Relaxed surfaces of AgNiO2 (R-3m)

Miller indices refer to the conventional cell with roughly a = 2.9 Å, c = 18.4 Å. A slab's termination, or an adsorbate's site, needn't be the most stable one. Unless it was free, the lattice is the bulk crystal's, which may come from another functional.

A (01-12) slab with O2H added as an adsorbate (Ag12HNi12O26, net moment 11 μB), relaxed in r2SCAN with the first 24 atoms held:
51
Lattice="2.9232 6.3431 0 -5.8465 6.3431 0 0 0 22.829" pbc="T T F"
O 0 3.025 6.011
O -2.923 9.368 6.011
O 0 9.368 6.011
Ag -2.923 5.051 6.429
Ag 0 5.051 6.429
Ag -2.923 11.394 6.429
Ni -1.462 1.951 6.5
Ni -4.385 8.294 6.5
Ni -1.462 8.294 6.5
O 0 0.759 6.853
O -2.923 7.103 6.853
O 0 7.103 6.853
O -1.462 2.294 8.468
O -4.385 8.637 8.468
O -1.462 8.637 8.468
Ni 0 1.151 8.918
Ag -1.462 4.336 8.91
Ag 1.462 4.336 8.91
Ni -2.923 7.495 8.918
Ni 0 7.495 8.918
Ag -1.462 10.679 8.91
O -4.385 6.361 9.402
O -1.462 6.361 9.402
O 1.462 6.361 9.402
O -0.004 1.59 10.93
O -2.92 7.966 10.91
O -0.012 7.964 10.908
Ag -2.919 3.641 11.409
Ag -0.001 3.626 11.414
Ni -4.377 6.814 11.408
Ni -1.458 6.831 11.395
Ni 1.461 6.81 11.401
Ag -2.918 9.982 11.433
O -2.904 5.686 11.846
O 0 5.679 11.84
O -2.909 12.005 11.958
O -4.367 7.237 13.415
O 1.456 7.24 13.379
O -1.454 7.238 13.451
Ni -2.915 6.047 13.81
Ni 0.006 6.055 13.809
Ag -1.455 2.94 13.905
Ag -4.38 9.278 13.893
Ag -1.455 9.294 13.879
Ni -2.927 12.449 13.861
O -4.371 4.978 14.272
O -1.449 4.977 14.317
O 1.461 4.968 14.274
O 0.038 0.448 15.57
O 1.691 6.907 16.145
H 1.517 5.998 16.44
